Relaxed point defects in BaBi2O6 (P-31m)

Each is one defect in a periodic cell, named by the atoms that it adds and removes. Nearby atoms may have rearranged, and its site needn't be the most stable one. Unless it was free, the lattice is the bulk crystal's, which may come from another functional.

One Bi vacancy (Ba8Bi15O48, net moment 1 μB), relaxed in r2SCANh:
71
Lattice="5.5782 9.6618 0 5.5782 -9.6618 0 0 0 -11.5538" pbc="T T T"
Ba 7.999 4.888 -11.408
Ba 2.875 4.978 -11.351
Ba 5.592 9.63 -11.388
Ba 5.789 -0.138 -11.27
O 5.228 -5.396 -10.56
O 4.812 -6.518 -10.516
O 1.962 3.016 -9.968
O 2.25 -0.101 -9.853
O 7.335 -2.656 -9.777
O 4.749 1.74 -9.676
O 5.097 4.827 -9.725
O 4.539 -1.911 -9.59
O 8.086 0.294 -9.581
O 4.61 7.864 -9.617
O 1.807 -3.055 -9.531
O 7.487 3.102 -9.453
O 5.316 -8.355 -8.869
Bi 2.821 1.68 -8.841
Bi 8.428 -1.502 -8.468
Bi 5.629 3.205 -8.469
Bi 5.63 -3.226 -8.391
Bi 2.801 -1.548 -8.443
Bi 5.595 6.437 -8.448
Bi 8.479 1.739 -8.116
O 6.161 -8.189 -7.91
O 3.762 3.063 -7.493
O 9.373 -3.052 -7.381
O 3.238 0.239 -7.373
O 6.689 -1.787 -7.309
O 6.603 7.87 -7.302
O 6.587 1.82 -7.218
O 6.121 4.829 -7.204
O 3.846 -6.546 -7.107
O 3.873 -2.689 -7.105
O 9.009 -0.043 -7.081
Ba 5.433 -0.069 -5.659
Ba 2.755 -4.729 -5.61
Ba 3.024 4.793 -5.574
Ba 0.073 0.021 -5.547
O 1.701 2.913 -3.958
O 4.937 -4.848 -3.933
O 7.34 -3.01 -3.922
O 10.103 -1.778 -3.917
O 7.603 0.045 -3.869
O 10.06 1.802 -3.875
O 4.493 1.882 -3.92
O 4.95 4.884 -3.909
O 1.74 -2.95 -3.835
O 4.537 -1.871 -3.848
O 2.18 -0.042 -3.849
O 7.294 3.067 -3.848
Bi 5.571 -6.47 -2.752
Bi 8.343 -1.568 -2.771
Bi 5.611 -3.269 -2.727
Bi 2.792 1.602 -2.7
Bi 8.327 1.646 -2.701
Bi 5.545 3.238 -2.721
Bi 5.576 6.508 -2.726
Bi 2.851 -1.618 -2.627
O 6.603 -7.883 -1.588
O 3.832 -6.617 -1.562
O 6.328 -4.879 -1.604
O 9.447 -2.895 -1.568
O 6.661 -1.889 -1.556
O 3.792 3.065 -1.592
O 3.882 -3.061 -1.512
O 1.106 -1.866 -1.464
O 3.538 0.02 -1.513
O 8.981 0.023 -1.537
O 6.613 1.899 -1.499
O 6.108 4.87 -1.524
